Relaxed surfaces of Ag4TeO5 (C2/c)

Miller indices refer to the conventional cell with roughly a = 16.0 Å, b = 6.3 Å, c = 11.3 Å, beta = 105.1°. A slab's termination, or an adsorbate's site, needn't be the most stable one. Unless it was free, the lattice is the bulk crystal's, which may come from another functional.

A (511) slab (112 Ag, 140 O and 28 Te atoms), relaxed in r2SCAN+rVV10 with the first 108 atoms held:
280
Lattice="12.8183 0 0 -5.7022 16.4957 0 0 0 32.3168" pbc="T T F"
O -2.34 9.171 13.079
Ag 2.208 1.591 13.199
Ag -1.527 11.553 13.223
Ag 0.036 8.452 13.348
Ag -2.383 15.144 13.254
Ag 4.192 3.96 13.387
Ag 0.794 5.018 13.399
O -4.545 15.518 13.417
Ag 10.502 4.118 13.47
Te 3.273 7.254 13.574
O 7.866 8.392 13.62
Ag 2.053 10.652 13.627
Ag 8.462 10.652 13.627
O -3.76 12.913 13.635
Te 7.374 13.838 13.569
O 5.685 14.742 13.6
O -1.58 6.562 13.655
Te 9.549 7.466 13.685
Te 0.832 14.05 13.68
Ag 12.123 0.69 13.784
O 8.65 5.787 13.838
Ag 5.615 0.849 13.868
Ag 4.069 12.852 13.906
Ag 3.311 16.287 13.856
Ag 6.488 6.16 14
Ag 5.632 9.751 14.032
Ag 7.599 3.218 14.055
O 6.445 12.134 14.175
O 9.873 1.754 14.252
O 1.596 6.816 14.38
O 4.403 6.154 14.634
O 3.478 8.72 14.791
O 0.038 10.658 14.812
O -0.7 13.309 14.794
O 3.318 0.897 14.995
O 1.794 12.804 14.992
O 1.056 15.455 14.973
O 2.393 3.464 15.152
O 5.2 2.801 15.406
O 9.741 7.864 15.534
O 7.467 13.979 15.611
Ag -0.803 6.4 15.73
Ag 0.308 3.457 15.786
Ag -4.538 16.362 15.754
O 10.965 3.831 15.948
Ag 1.181 8.769 15.918
Ag -2.217 9.826 15.93
Ag -2.975 13.261 15.879
Ag 7.491 8.927 16.001
Te 10.065 2.151 16.1
O 8.376 3.055 16.131
Te 0.262 12.063 16.105
O 11.749 1.226 16.166
Te 3.523 2.363 16.212
O 8.228 11.371 16.186
Te 6.538 12.275 16.217
O 4.854 13.2 16.151
Ag -0.959 15.461 16.158
Ag 5.451 15.461 16.158
Ag 9.112 5.499 16.316
Ag 6.76 1.165 16.437
Ag 6.002 4.6 16.387
Ag 2.604 5.657 16.399
O 5.639 10.595 16.369
Ag 3.477 10.969 16.531
Ag 4.588 8.026 16.587
Ag 2.621 14.56 16.563
O 9.137 0.447 16.706
O 6.862 6.562 16.783
O -1.415 11.625 16.911
O 1.392 10.962 17.165
O 1.991 1.622 17.325
O 0.467 13.529 17.322
O -2.974 15.466 17.344
O 4.485 1.117 17.523
O 3.748 3.768 17.504
O 0.307 5.706 17.526
O -0.618 8.272 17.683
O 2.189 7.61 17.937
O 10.158 2.292 18.142
O 6.73 12.672 18.065
Ag 10.972 4.675 18.285
Ag -2.703 8.266 18.317
Ag -3.814 11.208 18.261
Ag -0.284 1.574 18.411
Ag -1.83 13.577 18.449
O 7.954 8.639 18.479
Ag 4.48 13.736 18.532
Ag 7.59 14.635 18.461
Te 2.953 0.376 18.636
Te 7.054 6.96 18.631
Te 9.229 0.588 18.748
O 7.546 1.513 18.682
Ag 1.733 3.774 18.69
Ag 8.142 3.774 18.69
O 8.738 6.034 18.697
Te 0.512 7.172 18.743
O 5.365 7.864 18.662
O 5.217 16.18 18.717
Ag 6.101 10.308 18.847
Ag 2.991 9.408 18.918
Ag -0.407 10.466 18.93
O 2.628 15.404 18.9
Ag 3.749 5.974 18.969
Ag 5.312 2.873 19.094
Ag 1.577 12.835 19.118
Ag 0.466 15.777 19.062
O 6.125 5.255 19.237
O 1.593 14.107 7.243
O 6.232 2.765 7.499
O 5.835 5.48 7.525
Ag 1.991 11.307 7.528
O 8.607 4.257 7.592
O 0.515 9.748 7.596
O 3.729 12.656 7.618
Ag -0.104 15.182 7.79
Ag 7.383 0.988 7.928
O 3.335 16.108 7.944
Ag 4.117 2.586 8.036
Ag 3.785 5.445 8.048
O -2.132 15.826 7.963
O 2.043 3.079 8.268
Ag -0.698 11.339 8.251
Te 0.495 4.443 8.352
O 1.762 5.842 8.411
Ag 2.191 8.587 8.426
O -4.159 12.851 8.408
Te 3.085 14.285 8.362
Ag 1.551 1.021 8.503
Te 6.948 4.264 8.454
Ag -0.439 7.953 8.453
O -1.484 13.301 8.62
O -4.689 15.426 8.587
Ag 10.124 3.164 8.72
Ag -3.459 10.81 8.726
Te -3.074 14.397 8.748
O -0.916 5.847 8.766
Ag 6.644 13.523 8.874
Ag 10.835 0.373 9.037
Ag 9.722 6.055 8.984
Ag 4.809 11.386 8.965
Ag 5.801 7.255 9.107
O -0.665 2.173 9.168
O -2.699 8.753 9.167
O 4.781 14.446 9.337
O 7.529 5.77 9.582
O 5.565 1.147 9.786
O 7.737 2.95 9.838
O 5.4 3.949 9.869
O 3.724 7.833 9.871
O 2.163 14.019 9.966
O 2.733 10.383 10.167
O 0.635 4.204 10.325
O 5.557 9.731 10.271
Ag 0.922 15.778 10.517
Ag 2.957 3.545 10.633
Ag 1.486 6.736 10.637
O -2.919 14.627 10.592
Ag 0.614 10.333 10.67
Ag -0.466 13.229 10.652
Ag 3.609 0.322 10.835
O -1.525 10.735 10.948
Ag -5.32 15.797 10.917
Te 6.192 2.485 11.008
O 10.836 3.616 11.038
Te -2.451 9.049 11.029
O 1.317 1.624 11.108
Te -0.365 2.57 11.079
O -0.76 8.14 11.078
O 8.699 9.988 11.138
Te 3.895 9.245 11.154
Ag 6.476 11.481 11.229
Ag -1.188 5.855 11.267
Ag -3.38 12.344 11.262
Ag 8.727 4.843 11.436
Ag 5.331 5.759 11.402
Ag 7.152 8.125 11.356
Ag 2.99 12.473 11.377
O 11.501 0.955 11.532
Ag 9.348 1.299 11.469
Ag 4.767 14.794 11.539
O 9.453 7.334 11.64
O 7.189 13.442 11.71
O 7.244 1.223 11.977
O 4.545 2.225 11.978
O 6.678 3.906 12.229
O 2.357 8.521 12.248
O 3.044 5.874 12.272
O 4.85 7.988 12.428
O 4.147 10.655 12.436
O 0.659 12.576 12.473
O -0.318 15.128 12.617
O -0.063 3.112 12.894
O 2.532 14.49 12.932
O 3.848 11.314 19.423
O -4.449 16.432 19.385
O -1.599 15.793 19.7
O 3.126 1.85 19.844
O -0.361 3.771 19.881
O -1.065 6.438 19.889
O 0.741 8.552 20.045
O 1.428 5.905 20.068
O -2.893 10.52 20.088
O -0.76 12.201 20.339
O -3.459 13.203 20.339
O 9.414 0.984 20.607
O 7.15 7.092 20.677
Ag 7.255 13.127 20.847
O 5.103 13.471 20.785
Ag 6.134 16.128 20.778
Ag 0.795 1.953 20.939
Ag -1.546 8.667 20.915
Ag 7.876 9.583 20.881
Ag 9.451 6.301 20.961
Ag 4.973 8.571 21.049
Ag 7.165 2.082 21.055
Ag 10.127 2.945 21.088
O 7.904 4.438 21.179
Te -0.11 5.181 21.162
O 4.545 6.286 21.239
Te 4.15 11.856 21.238
O 2.468 12.802 21.208
Te 6.236 5.377 21.288
O 5.767 10.809 21.279
Te -2.407 11.941 21.309
O 5.31 3.691 21.368
Ag 3.403 15.125 21.399
Ag 0.176 14.104 21.482
Ag 3.171 4.093 21.647
Ag 4.251 1.197 21.665
Ag 2.299 7.69 21.68
Ag 0.828 10.881 21.684
O 1.002 16.295 21.724
Ag -2.84 15.143 21.8
O 11.046 4.695 22.045
O 3.15 10.222 21.992
O 1.052 4.043 22.15
O 1.622 0.407 22.35
O 0.061 6.593 22.446
O -1.615 10.477 22.448
O -3.952 11.476 22.479
O -1.78 13.279 22.53
O 9.075 8.656 22.735
O 6.121 16.476 22.98
O 6.484 5.673 23.15
O 4.451 12.253 23.148
Ag -2.016 7.171 23.209
Ag 6.881 8.371 23.333
Ag 5.768 14.053 23.279
Ag 9.959 0.903 23.442
Ag -1.024 3.04 23.352
Te 6.859 0.029 23.569
Ag 7.244 3.616 23.591
O 4.701 8.579 23.55
Ag 6.479 11.262 23.596
O 5.269 1.125 23.696
O 2.772 15.495 23.73
Ag 2.234 13.405 23.814
O 7.944 1.575 23.909
Ag 1.594 5.839 23.891
Ag 4.224 6.473 23.864
O 2.024 8.584 23.905
Te -3.163 10.162 23.863
Te 0.7 0.141 23.955
Te 3.29 9.983 23.965
O 1.742 11.347 24.049
Ag 4.483 3.087 24.065
Ag 0 8.981 24.269
Ag -0.332 11.84 24.28
Ag -3.597 13.438 24.389
O 7.566 14.814 24.373
O 0.215 15.096 24.354
Ag -1.813 15.74 24.527
O 0.056 1.77 24.699
O 3.27 4.678 24.72
O 7.996 10.169 24.725
Ag 1.794 3.119 24.789
O -2.05 8.946 24.791
O -2.447 11.66 24.818
O 2.192 0.318 25.074

A (51-3) slab (80 Ag, 100 O and 20 Te atoms), relaxed in r2SCAN+rVV10 with the first 72 atoms held:
200
Lattice="12.327 0 0 0.6694 17.4406 0 0 0 26.9184" pbc="T T F"
O 4.775 17.047 10.896
Te 5.538 0.87 11.036
O 4.319 2.328 11.014
Ag 9.047 7.573 11.098
Ag 8.959 0.637 11.151
O 7.03 2.069 11.22
Ag 9.229 11.27 11.391
Ag 9.254 14.415 11.432
O 7.513 16.768 11.37
Ag 8.724 4.089 11.461
O 7.42 6.197 11.646
O 1.171 2.866 11.81
O 11.057 4.073 12.035
O 1.398 9.385 11.979
O 11.306 10.782 12.013
O 11.07 1.352 12.25
O 1.927 16.089 12.179
O 1.69 6.658 12.416
O 1.939 13.368 12.393
O 11.599 8.055 12.45
O 11.826 14.574 12.618
O 5.576 11.244 12.783
Ag 3.742 3.026 12.997
Ag 3.767 6.171 13.038
Ag 4.273 13.351 12.968
O 5.483 0.672 13.059
O 5.966 15.372 13.209
Ag 3.949 9.867 13.331
Ag 4.038 16.804 13.278
Ag 0.957 0.844 13.379
O 5.671 5.079 13.385
Te 1.206 14.822 13.416
O 8.678 15.113 13.415
Te 7.458 16.57 13.393
O 8.222 0.394 13.533
Ag 6.946 2.736 13.459
Ag 0.609 4.629 13.539
Te 7.104 6.343 13.525
O 5.884 7.8 13.504
Te 1.029 8.091 13.503
Ag 7.506 9.744 13.461
Ag 1.117 11.457 13.459
Ag 7.055 13.169 13.457
Ag 10.524 6.109 13.641
Ag 10.613 13.046 13.588
O 8.596 7.541 13.71
Ag 10.15 2.447 13.922
O 8.409 4.8 13.86
Ag 10.795 16.742 13.88
Ag 10.289 9.562 13.95
O 8.986 11.669 14.135
O 2.736 8.339 14.3
O 12.623 9.545 14.525
O 2.963 14.858 14.468
O 12.872 16.255 14.503
O 2.823 4.121 14.668
O 0.308 6.824 14.739
O 2.835 1.4 14.883
O 3.256 12.131 14.905
O 0.837 13.528 14.94
O 0.395 2.606 15.108
O 7.141 16.716 15.273
Ag 5.169 1.383 15.458
O 7.049 6.145 15.548
Ag 5.308 8.498 15.486
Ag 5.333 11.643 15.528
O 6.862 3.404 15.698
Ag 4.934 4.836 15.767
Ag 5.515 15.34 15.82
O 9.574 3.145 15.904
Te 8.354 4.602 15.883
O 9.787 5.866 16.023
O 11.373 2.617 7.346
O 3.07 4.967 7.352
O 11.205 5.387 7.45
Ag 1.009 5.243 7.525
O 8.795 3.574 7.659
O 10.074 16.399 7.726
Ag 10.618 0.67 7.826
Ag 1.111 2.116 7.794
O 11.34 12.984 7.85
O 12.559 15.261 7.805
O 6.034 6.78 7.968
O 2.756 0.709 8.078
O 3.485 7.582 8.087
Ag 1.688 16.815 8.079
Ag 1.271 13.407 8.171
Te 4.383 5.875 8.314
Ag 4.851 9.255 8.303
Te 10.745 14.741 8.278
Ag 3.932 2.538 8.374
Te 10.478 3.917 8.416
Te 4.514 13.013 8.412
O 8.931 14.202 8.449
O 3.185 14.465 8.422
O 5.364 4.238 8.501
O 2.774 11.921 8.484
Ag 4.674 16.411 8.477
Ag 7.48 2.191 8.644
Ag 2.17 9.757 8.563
Ag 7.813 12.438 8.637
Ag 7.703 5.52 8.667
Ag 10.58 7.227 8.691
O 5.773 14.515 8.829
Ag 7.851 16.215 8.821
O 6.138 11.002 8.893
Ag 10.415 11.268 8.867
O 5.932 0.683 9.154
Ag 7.155 8.201 9.296
O 12.21 3.929 9.57
O 9.669 5.212 9.628
O 12.675 10.681 9.707
O 10.112 2.515 9.906
O 0.306 7.92 9.86
O 0.14 1.137 9.991
O 10.254 9.188 10.045
O 11.047 14.835 10.117
O 3.989 5.852 10.178
Ag 2.531 7.705 10.386
O 4.638 12.637 10.362
Ag 2.632 15.168 10.395
Ag 2.243 0.801 10.633
O 4.359 9.934 10.742
Ag 12.135 16.698 10.7
Ag 2.436 4.359 10.774
Ag 5.956 4.311 10.876
Te 11.992 9.369 10.901
Te 5.912 11.041 10.863
Ag 2.485 11.493 10.904
Ag 12.19 12.83 10.876
Te 11.781 2.623 11.005
Ag 11.965 5.947 10.96
O 7.33 12.341 11.046
Ag 5.945 14.74 11.038
O 7.131 9.58 11.063
Ag 5.168 7.789 11.25
Ag 9.394 15.124 15.669
Te 2.112 2.85 15.914
Ag 8.617 8.173 15.88
O 7.232 10.573 15.873
O 7.431 13.333 15.856
Ag 7.936 1.161 16.042
Ag 2.371 10.083 16.043
Ag 12.077 11.42 16.014
Te 2.57 13.544 16.017
Ag 2.597 16.966 15.959
Ag 11.457 1.113 16.144
Te 8.65 11.872 16.055
Ag 2.427 6.215 16.218
O 10.203 12.979 16.176
Ag 11.65 4.671 16.285
Ag 11.93 7.745 16.524
Ag 12.031 15.208 16.532
O 9.924 10.276 16.557
O 10.573 17.061 16.741
O 3.515 8.079 16.801
O 1.426 4.336 16.927
O 4.308 13.725 16.873
O 3.781 2.957 17.013
O 1.929 14.993 17.058
O 1.887 12.232 17.212
O 4.224 0.261 17.29
O 1.682 1.544 17.348
Ag 7.407 14.712 17.623
O 7.96 4.79 17.764
O 8.424 11.912 18.026
Ag 6.711 6.698 18.097
O 8.789 8.398 18.09
Ag 4.147 11.645 18.051
Ag 3.982 15.687 18.228
Ag 6.412 3.282 18.275
Ag 6.749 10.476 18.282
Ag 6.859 17.393 18.251
O 8.528 1.234 18.417
Ag 9.888 6.502 18.442
O 11.788 10.992 18.434
Ag 12.392 13.156 18.356
Te 3.415 1.556 18.502
Ag 9.96 2.934 18.544
O 11.377 8.448 18.497
O 5.631 8.711 18.47
Te 10.048 9.9 18.507
Te 3.817 8.172 18.641
Ag 9.711 13.658 18.615
Te 10.179 17.039 18.605
Ag 0.964 9.506 18.748
O 11.137 4.763 18.84
Ag 0.547 6.098 18.84
O 11.077 15.331 18.831
O 8.528 16.133 18.95
Ag 0.455 3.356 19.124
Ag 3.274 4.802 19.092
O 2.003 7.652 19.113
O 3.222 9.929 19.069
O 4.488 6.515 19.192
O 5.098 1.899 19.259
Ag 0.557 0.23 19.393
O 2.687 0.086 19.469
O 10.822 0.505 19.566
O 2.519 2.856 19.573

A (10-1) slab (48 Ag, 60 O and 12 Te atoms), relaxed in r2SCAN+rVV10 with the first 54 atoms held:
120
Lattice="6.2126 0 0 0 16.9023 0 0 0 29.7786" pbc="T T F"
O 3.017 5.063 11.923
O 0.089 13.514 11.923
Ag 1.451 3.191 12.297
Ag 1.655 11.642 12.297
Ag 3.821 7.281 12.385
Ag 5.498 15.732 12.385
O 0.888 0.725 12.502
O 2.218 9.176 12.502
O 5.325 3.944 12.856
O 3.994 12.395 12.856
Ag 0.714 5.839 12.973
Ag 2.392 14.29 12.973
Ag 4.762 1.478 13.061
Ag 4.557 9.929 13.061
O 6.123 8.057 13.435
O 3.196 16.508 13.435
Te 1.69 0.505 14.223
Te 1.416 8.956 14.223
O 2.658 2.138 14.306
O 0.448 10.589 14.306
Ag 3.922 4.677 14.384
O 2.312 7.122 14.4
Ag 5.397 13.128 14.384
O 0.794 15.573 14.4
O 0.159 1.314 15.043
O 2.947 9.765 15.043
Ag 0.502 3.502 15.227
Ag 4.659 7.727 15.227
Ag 2.604 11.953 15.227
Ag 4.659 16.178 15.227
O 0.159 5.689 15.411
O 2.947 14.14 15.411
Ag 3.922 2.327 16.071
O 2.658 4.865 16.149
O 0.794 8.332 16.055
Ag 5.397 10.778 16.071
O 0.448 13.316 16.149
O 2.312 16.783 16.055
Te 1.69 6.498 16.232
Te 1.416 14.95 16.232
O 3.196 7.398 17.02
O 6.123 15.849 17.02
Ag 4.762 5.525 17.394
Ag 4.557 13.976 17.394
Ag 0.714 1.164 17.482
Ag 2.392 9.615 17.482
O 5.325 3.06 17.599
O 3.994 11.511 17.599
O 0.888 6.278 17.953
O 2.218 14.729 17.953
Ag 5.498 8.174 18.07
Ag 3.821 16.625 18.07
Ag 1.451 3.813 18.158
Ag 1.655 12.264 18.158
Ag 6.064 0.753 7.442
Ag 3.255 9.205 7.442
O 0.91 2.467 7.49
O 3.785 7.14 7.459
O 2.196 10.918 7.49
O 5.534 15.591 7.459
Ag 5.487 3.601 8.035
Ag 3.832 12.052 8.035
Ag 1.521 7.331 8.141
Ag 1.586 15.782 8.141
O 6.149 5.775 8.222
O 3.17 14.227 8.222
Te 4.689 6.677 9.064
Te 4.63 15.128 9.064
Ag 2.202 2.409 9.158
O 3.879 4.787 9.229
O 5.751 8.254 9.219
Ag 0.904 10.861 9.158
O 5.439 13.238 9.229
O 3.568 16.705 9.219
Ag 1.504 5.285 10.114
O 3.242 7.406 10.086
Ag 1.602 13.736 10.114
O 6.077 15.857 10.086
Ag 5.648 1.163 10.227
Ag 3.671 9.614 10.227
O 6.077 3.366 10.384
O 3.242 11.817 10.384
O 3.527 2.566 10.921
O 5.418 5.981 10.904
O 5.792 11.017 10.921
O 3.901 14.432 10.904
Ag 2.307 0.052 10.957
Ag 0.799 8.503 10.957
Te 4.515 4.194 11.122
Te 4.804 12.646 11.122
O 3.019 1.89 18.485
O 0.088 10.341 18.485
O 3.481 4.561 19.026
O 5.838 13.012 19.026
Te 4.413 2.904 19.315
Te 4.906 11.355 19.315
Ag 2.441 6.958 19.398
Ag 0.665 15.409 19.398
O 5.421 1.214 19.768
O 3.898 9.665 19.768
O 5.939 3.844 20.079
O 3.38 12.295 20.079
Ag 5.846 5.887 20.251
Ag 3.473 14.338 20.251
O 5.71 7.908 20.398
O 3.609 16.359 20.398
Ag 1.512 3.006 20.92
Ag 1.594 11.457 20.92
O 3.667 2.823 21.122
O 5.652 11.274 21.122
Ag 1.957 0.284 21.31
Ag 1.149 8.735 21.31
O 3.242 7.296 21.416
O 6.077 15.748 21.416
Ag 3.46 5.087 21.472
Ag 5.859 13.539 21.472
Te 5.041 0.458 21.58
Te 4.278 8.91 21.58
O 0.406 1.362 22.199
O 2.7 9.813 22.199

A (511) slab (80 Ag, 100 O and 20 Te atoms), relaxed in r2SCAN+rVV10 with the first 86 atoms held:
200
Lattice="12.8183 0 0 -5.7022 16.4957 0 0 0 28.3383" pbc="T T F"
Ag 7.136 2.279 11.41
Te 9.615 4.515 11.585
O 1.389 5.653 11.63
Ag 1.985 7.913 11.638
Ag 8.395 7.913 11.638
O 4.762 3.823 11.665
Te 3.073 4.727 11.696
Te 7.174 11.311 11.691
O 2.174 3.048 11.848
Ag -0.055 14.447 11.795
Ag -2.407 10.113 11.917
Ag -3.165 13.548 11.866
Ag 6.255 14.605 11.878
Ag 0.012 3.421 12.011
Ag -0.844 7.012 12.043
Ag 1.123 0.479 12.066
O -0.031 9.395 12.186
O -2.305 15.51 12.262
O 7.938 4.077 12.39
O 10.745 3.415 12.644
O 9.82 5.981 12.801
O 6.38 7.919 12.823
O 5.642 10.57 12.804
O 8.136 10.065 13.003
O 7.399 12.716 12.984
O 3.958 14.654 13.006
O 8.735 0.725 13.163
O 11.542 0.062 13.417
O 3.265 5.125 13.545
O 0.991 11.24 13.621
Ag 5.539 3.661 13.741
Ag 6.65 0.718 13.796
Ag 1.804 13.623 13.765
Ag 7.523 6.03 13.929
Ag 4.125 7.087 13.941
Ag 3.367 10.522 13.89
O 4.488 1.092 13.959
Ag 1.015 6.188 14.012
O 1.9 0.316 14.142
Te 6.604 9.324 14.116
Te -2.113 15.908 14.111
O 1.751 8.632 14.197
Te 0.062 9.536 14.227
O -1.622 10.462 14.162
Ag -1.026 12.722 14.169
Ag 5.384 12.722 14.169
O -0.429 14.982 14.177
Te 4.163 16.12 14.222
Ag 2.636 2.76 14.326
Ag -0.474 1.861 14.398
Ag 8.946 2.918 14.41
O -0.837 7.856 14.38
Ag 7.4 14.922 14.448
Ag 9.819 8.23 14.542
Ag 10.93 5.287 14.597
Ag -3.855 11.821 14.574
O -3.042 14.203 14.717
O 0.386 3.823 14.794
O 4.927 8.886 14.922
O 7.734 8.223 15.176
O 6.809 10.79 15.333
O 2.631 15.379 15.336
O 3.369 12.727 15.354
O 10.09 1.029 15.515
O 6.649 2.967 15.537
O 5.125 14.874 15.534
O 5.724 5.533 15.694
O 8.531 4.871 15.948
O 0.254 9.934 16.076
O -2.02 16.049 16.153
Ag 4.495 1.936 16.296
Ag 3.639 5.527 16.328
Ag 2.528 8.469 16.272
Ag 0.356 15.331 16.421
O 1.477 5.9 16.49
Ag 4.512 10.839 16.46
Ag -1.996 10.997 16.543
Ag 1.114 11.896 16.472
Te 0.578 4.221 16.642
Te 3.593 14.133 16.647
Ag 1.666 1.035 16.7
Ag 8.075 1.035 16.7
O 2.262 3.295 16.708
O -1.112 5.125 16.673
Te 6.854 4.433 16.754
Ag 9.333 6.669 16.929
O 2.945 5.577 7.175
O 11.422 1.27 7.975
O 9.865 4.997 8.037
O 5.649 14.929 7.984
O 7.114 1.105 8.087
Ag 9.241 1.208 8.193
O 8.896 7.657 8.238
O 4.362 7.937 8.24
Ag 7.025 6.639 8.278
O -1.019 6.978 8.359
Ag 3.645 14.854 8.449
Ag 7.963 3.837 8.647
O -4.669 15.508 8.575
O 5.344 5.417 8.728
Te 3.561 6.235 8.723
O 1.583 14.887 8.659
Ag 11.384 3.368 8.847
O -1.059 15.176 8.79
Ag 1.307 12.776 8.914
Te 6.474 16.333 8.924
Ag 5.243 3.314 9.016
Te 0.383 16.37 9.04
Te 10.14 6.516 9.107
Ag -0.199 8.788 9.215
Ag 5.788 8.997 9.233
Ag 2.758 0.199 9.278
O 4.725 1.248 9.26
Ag 0.498 5.49 9.294
O 2.029 7.215 9.31
Ag 2.907 9.429 9.305
Ag 1.486 2.819 9.405
Ag 9.247 9.676 9.394
Ag 7.982 13.593 9.567
O 2.905 4.469 9.685
O 0.848 10.714 9.655
Ag -1.332 13.242 9.747
O 0.355 1.092 10.06
O 9.349 3.049 10.357
O 8.632 5.769 10.359
O 5.347 16.007 10.416
O -1.683 5.22 10.479
O -2.403 7.891 10.478
O 7.158 9.828 10.497
O 6.039 12.389 10.622
O 6.604 0.018 10.846
O -3.991 11.819 10.805
O 4.044 6.353 10.977
Ag 3.925 12.593 11.045
Ag 6.337 5.662 11.115
Ag 2.985 15.526 11.129
Ag 10.713 1.449 11.435
Ag 4.079 1.481 11.543
O -0.828 11.923 11.495
O 1.762 12.813 11.453
Ag 4.565 8.634 11.591
O 2.612 10.242 11.631
Te 0.905 11.096 11.56
Ag 11.905 0.314 16.747
O -4.663 15.202 16.707
Ag -0.428 7.468 16.795
O -1.223 13.521 16.843
Te -2.956 14.348 16.778
Ag 5.756 7.499 16.903
O -3.813 12.631 16.885
Ag 10.132 3.286 17.223
Ag 7.782 9.918 17.21
Ag 6.843 12.851 17.293
O -0.393 2.595 17.362
O -2.953 8.931 17.493
O 1.94 13.625 17.533
O 4.728 13.054 17.716
O 3.609 15.616 17.841
O 6.054 1.057 17.86
O 5.334 3.728 17.859
O 5.42 9.437 17.923
O 7.837 3.18 17.98
O 7.12 5.899 17.982
O 3.296 7.856 18.278
Ag -0.719 12.202 18.591
O 0.746 4.479 18.654
O -2.899 14.73 18.683
Ag 2.785 11.851 18.771
Ag 2.165 6.129 18.933
Ag 1.52 15.768 18.944
O 1.622 1.733 19.028
Ag 3.153 3.459 19.044
Ag -4.959 16.015 19.033
Ag 3.85 0.16 19.124
O -1.074 7.701 19.078
Ag 0.893 8.749 19.06
Ag 4.98 16.447 19.105
Te 6.329 2.432 19.231
Ag -1.592 5.634 19.322
Te -2.434 9.074 19.298
Te 4.293 9.11 19.414
Ag -3.359 12.668 19.425
Ag 5.085 5.58 19.491
O -0.992 10.268 19.548
Te 0.09 2.714 19.615
O 11.125 3.531 19.61
Ag 8.506 5.111 19.691
O -3.634 10.557 19.679
O 2.618 9.936 19.764
Ag 7.123 10.59 19.889
O 4.67 1.97 19.979
O 12.108 1.011 20.098
O 7.573 1.291 20.1
Ag 9.444 2.309 20.061
Ag 7.229 7.74 20.145
O 6.605 3.951 20.301
O 9.356 7.844 20.252
O 5.048 7.678 20.363
O 5.118 10.515 20.354
O 0.706 3.371 21.163
